Relaxed surfaces of ZrZn (Pm-3m)

Miller indices refer to the conventional cell with roughly a = 3.3 Å. A slab's termination, or an adsorbate's site, needn't be the most stable one. Unless it was free, the lattice is the bulk crystal's, which may come from another functional.

A (100) slab with Cl added as an adsorbate (ClZn12Zr12), relaxed in RPBE with the first 12 atoms held:
25
Lattice="6.7354 0 0 0 6.7354 0 0 0 23.4193" pbc="T T F"
Zn 1.684 1.684 6.218
Zn 5.052 1.684 6.218
Zn 1.684 5.052 6.218
Zn 5.052 5.052 6.218
Zr 0 0 7.87
Zr 3.368 0 7.87
Zr 0 3.368 7.87
Zr 3.368 3.368 7.87
Zn 1.684 1.684 9.618
Zn 5.052 1.684 9.618
Zn 1.684 5.052 9.618
Zn 5.052 5.052 9.618
Zr 3.368 0.016 11.328
Zr 0 3.375 11.292
Zr 3.368 3.352 11.328
Zr 0 6.728 11.292
Zn 1.519 1.684 13.052
Zn 5.217 1.684 13.052
Zn 1.632 5.052 13.071
Zn 5.104 5.052 13.071
Zr 3.368 0.082 14.487
Zr 3.368 3.286 14.487
Zr 0 3.436 14.795
Zr 0 6.668 14.795
Cl 0 5.052 16.837

A (100) slab with Cl added as an adsorbate (ClZn12Zr12), relaxed in RPBE with the first 12 atoms held:
25
Lattice="6.7354 0 0 0 6.7354 0 0 0 23.4193" pbc="T T F"
Zn 1.684 1.684 6.218
Zn 5.052 1.684 6.218
Zn 1.684 5.052 6.218
Zn 5.052 5.052 6.218
Zr 0 0 7.87
Zr 3.368 0 7.87
Zr 0 3.368 7.87
Zr 3.368 3.368 7.87
Zn 1.684 1.684 9.618
Zn 5.052 1.684 9.618
Zn 1.684 5.052 9.618
Zn 5.052 5.052 9.618
Zr 0.021 3.388 11.308
Zr 3.347 3.388 11.308
Zr 0.021 6.715 11.308
Zr 3.347 6.715 11.308
Zn 5.052 1.684 12.905
Zn 1.684 1.684 13.051
Zn 1.684 5.052 13.141
Zn 5.052 5.052 13.051
Zr 3.437 0.069 14.646
Zr 6.666 0.069 14.646
Zr 3.437 3.298 14.646
Zr 6.666 3.298 14.646
Cl 5.052 1.684 16.364

A (100) slab with Cl added as an adsorbate (ClZn12Zr12), relaxed in RPBE with the first 12 atoms held:
25
Lattice="6.7354 0 0 0 6.7354 0 0 0 23.4193" pbc="T T F"
Zn 1.684 1.684 6.218
Zn 5.052 1.684 6.218
Zn 1.684 5.052 6.218
Zn 5.052 5.052 6.218
Zr 0 0 7.87
Zr 3.368 0 7.87
Zr 0 3.368 7.87
Zr 3.368 3.368 7.87
Zn 1.684 1.684 9.618
Zn 5.052 1.684 9.618
Zn 1.684 5.052 9.618
Zn 5.052 5.052 9.618
Zr 0 0 11.256
Zr 3.368 0 11.323
Zr 0 3.368 11.323
Zr 3.368 3.368 11.322
Zn 1.61 1.61 13.046
Zn 5.126 1.61 13.046
Zn 1.61 5.126 13.046
Zn 5.126 5.126 13.046
Zr 3.368 3.368 14.44
Zr 3.368 0 14.601
Zr 0 3.368 14.601
Zr 0 0 14.862
Cl 0 0 17.262

A (100) slab with OH added as an adsorbate (HOZn12Zr12), relaxed in RPBE with the first 12 atoms held:
26
Lattice="6.7354 0 0 0 6.7354 0 0 0 23.4193" pbc="T T F"
Zn 1.684 1.684 6.218
Zn 5.052 1.684 6.218
Zn 1.684 5.052 6.218
Zn 5.052 5.052 6.218
Zr 0 0 7.87
Zr 3.368 0 7.87
Zr 0 3.368 7.87
Zr 3.368 3.368 7.87
Zn 1.684 1.684 9.618
Zn 5.052 1.684 9.618
Zn 1.684 5.052 9.618
Zn 5.052 5.052 9.618
Zr 3.37 0.003 11.289
Zr 6.733 0.003 11.289
Zr 0.018 3.361 11.334
Zr 3.35 3.361 11.334
Zn 1.684 1.477 13.101
Zn 5.052 1.594 13.096
Zn 5.052 5.121 13.054
Zn 1.684 5.24 13.058
Zr 0.077 3.379 14.461
Zr 3.291 3.379 14.461
Zr 3.469 6.699 14.857
Zr 6.634 6.699 14.857
O 5.052 0.031 16.386
H 5.052 6.134 17.124

A (100) slab with OH added as an adsorbate (HOZn12Zr12), relaxed in RPBE with the first 12 atoms held:
26
Lattice="6.7354 0 0 0 6.7354 0 0 0 23.4193" pbc="T T F"
Zn 1.684 1.684 6.218
Zn 5.052 1.684 6.218
Zn 1.684 5.052 6.218
Zn 5.052 5.052 6.218
Zr 0 0 7.87
Zr 3.368 0 7.87
Zr 0 3.368 7.87
Zr 3.368 3.368 7.87
Zn 1.684 1.684 9.618
Zn 5.052 1.684 9.618
Zn 1.684 5.052 9.618
Zn 5.052 5.052 9.618
Zr 3.367 3.367 11.245
Zr 0 0 11.338
Zr 3.368 0 11.325
Zr 0 3.368 11.325
Zn 1.785 1.785 13.062
Zn 4.951 1.786 13.06
Zn 4.95 4.95 13.058
Zn 1.786 4.951 13.06
Zr -0.001 0 14.415
Zr 3.37 0 14.573
Zr 0 3.37 14.573
Zr 3.366 3.367 14.99
O 3.355 3.359 16.938
H 3.349 3.354 17.901
